Relaxed surfaces of Ta2HfHg (P4/nmm)

Miller indices refer to the conventional cell with roughly a = 3.3 Å, c = 14.1 Å. A slab's termination, or an adsorbate's site, needn't be the most stable one. Unless it was free, the lattice is the bulk crystal's, which may come from another functional.

A (001) slab (2 Hf, 2 Hg and 4 Ta atoms), relaxed in RPBE:
8
Lattice="3.3526 0 0 0 3.3526 0 0 0 27.5989" pbc="T T F"
Hg 2.514 2.514 7.49
Hf 0.838 0.838 9.525
Ta 2.514 2.514 11.349
Ta 0.838 0.838 12.961
Ta 2.514 2.514 14.638
Ta 0.838 0.838 16.25
Hf 2.514 2.514 18.074
Hg 0.838 0.838 20.108

A (001) slab with H added as an adsorbate (1 H, 8 Hf, 8 Hg and 16 Ta atoms), relaxed in RPBE with the first 24 atoms held:
33
Lattice="6.7052 0 0 0 6.7052 0 0 0 27.5989" pbc="T T F"
Hg 2.514 2.514 6.24
Hg 5.867 2.514 6.24
Hg 2.514 5.867 6.24
Hg 5.867 5.867 6.24
Hf 0.838 0.838 8.275
Hf 4.191 0.838 8.275
Hf 0.838 4.191 8.275
Hf 4.191 4.191 8.275
Ta 2.514 2.514 10.099
Ta 5.867 2.514 10.099
Ta 2.514 5.867 10.099
Ta 5.867 5.867 10.099
Ta 0.838 0.838 11.711
Ta 4.191 0.838 11.711
Ta 0.838 4.191 11.711
Ta 4.191 4.191 11.711
Ta 2.514 2.514 13.388
Ta 5.867 2.514 13.388
Ta 2.514 5.867 13.388
Ta 5.867 5.867 13.388
Ta 0.838 0.838 15
Ta 4.191 0.838 15
Ta 0.838 4.191 15
Ta 4.191 4.191 15
Hf 2.501 5.867 16.801
Hf 5.881 5.867 16.801
Hf 2.431 2.514 16.86
Hf 5.95 2.514 16.859
H 0.837 2.514 18.045
Hg 4.194 0.869 18.82
Hg 4.194 4.16 18.82
Hg 0.843 0.624 19.087
Hg 0.843 4.405 19.087

A (001) slab with H added as an adsorbate (1 H, 8 Hf, 8 Hg and 16 Ta atoms), relaxed in RPBE with the first 24 atoms held:
33
Lattice="6.7052 0 0 0 6.7052 0 0 0 27.5989" pbc="T T F"
Hg 2.514 2.514 6.24
Hg 5.867 2.514 6.24
Hg 2.514 5.867 6.24
Hg 5.867 5.867 6.24
Hf 0.838 0.838 8.275
Hf 4.191 0.838 8.275
Hf 0.838 4.191 8.275
Hf 4.191 4.191 8.275
Ta 2.514 2.514 10.099
Ta 5.867 2.514 10.099
Ta 2.514 5.867 10.099
Ta 5.867 5.867 10.099
Ta 0.838 0.838 11.711
Ta 4.191 0.838 11.711
Ta 0.838 4.191 11.711
Ta 4.191 4.191 11.711
Ta 2.514 2.514 13.388
Ta 5.867 2.514 13.388
Ta 2.514 5.867 13.388
Ta 5.867 5.867 13.388
Ta 0.838 0.838 15
Ta 4.191 0.838 15
Ta 0.838 4.191 15
Ta 4.191 4.191 15
Hf 5.867 2.514 16.777
Hf 2.514 5.867 16.777
Hf 5.867 5.867 16.825
Hf 2.514 2.514 16.914
Hg 0.785 0.785 18.829
Hg 4.244 0.785 18.829
Hg 0.785 4.244 18.829
Hg 4.244 4.244 18.829
H 2.514 2.514 19.041

A (001) slab with OH added as an adsorbate (1 H, 8 Hf, 8 Hg, 1 O and 16 Ta atoms), relaxed in RPBE with the first 24 atoms held:
34
Lattice="6.7052 0 0 0 6.7052 0 0 0 27.5989" pbc="T T F"
Hg 2.514 2.514 6.24
Hg 5.867 2.514 6.24
Hg 2.514 5.867 6.24
Hg 5.867 5.867 6.24
Hf 0.838 0.838 8.275
Hf 4.191 0.838 8.275
Hf 0.838 4.191 8.275
Hf 4.191 4.191 8.275
Ta 2.514 2.514 10.099
Ta 5.867 2.514 10.099
Ta 2.514 5.867 10.099
Ta 5.867 5.867 10.099
Ta 0.838 0.838 11.711
Ta 4.191 0.838 11.711
Ta 0.838 4.191 11.711
Ta 4.191 4.191 11.711
Ta 2.514 2.514 13.388
Ta 5.867 2.514 13.388
Ta 2.514 5.867 13.388
Ta 5.867 5.867 13.388
Ta 0.838 0.838 15
Ta 4.191 0.838 15
Ta 0.838 4.191 15
Ta 4.191 4.191 15
Hf 2.541 2.514 16.779
Hf 5.839 2.514 16.766
Hf 2.516 5.867 16.865
Hf 5.876 5.867 16.86
Hg 4.202 0.853 18.849
Hg 4.202 4.176 18.849
Hg 0.836 0.759 18.93
Hg 0.836 4.27 18.93
O 0.769 2.514 20.499
H 1.628 2.514 20.959

A (001) slab with OH added as an adsorbate (1 H, 8 Hf, 8 Hg, 1 O and 16 Ta atoms), relaxed in RPBE with the first 24 atoms held:
34
Lattice="6.7052 0 0 0 6.7052 0 0 0 27.5989" pbc="T T F"
Hg 2.514 2.514 6.24
Hg 5.867 2.514 6.24
Hg 2.514 5.867 6.24
Hg 5.867 5.867 6.24
Hf 0.838 0.838 8.275
Hf 4.191 0.838 8.275
Hf 0.838 4.191 8.275
Hf 4.191 4.191 8.275
Ta 2.514 2.514 10.099
Ta 5.867 2.514 10.099
Ta 2.514 5.867 10.099
Ta 5.867 5.867 10.099
Ta 0.838 0.838 11.711
Ta 4.191 0.838 11.711
Ta 0.838 4.191 11.711
Ta 4.191 4.191 11.711
Ta 2.514 2.514 13.388
Ta 5.867 2.514 13.388
Ta 2.514 5.867 13.388
Ta 5.867 5.867 13.388
Ta 0.838 0.838 15
Ta 4.191 0.838 15
Ta 0.838 4.191 15
Ta 4.191 4.191 15
Hf 5.859 5.861 16.735
Hf 5.864 2.477 16.78
Hf 2.524 5.927 16.8
Hf 2.517 2.507 16.908
Hg 0.688 0.7 18.848
Hg 0.651 4.402 18.797
Hg 4.425 4.38 18.842
Hg 4.334 0.683 18.869
O 2.529 2.884 19.141
H 2.494 2.293 19.915
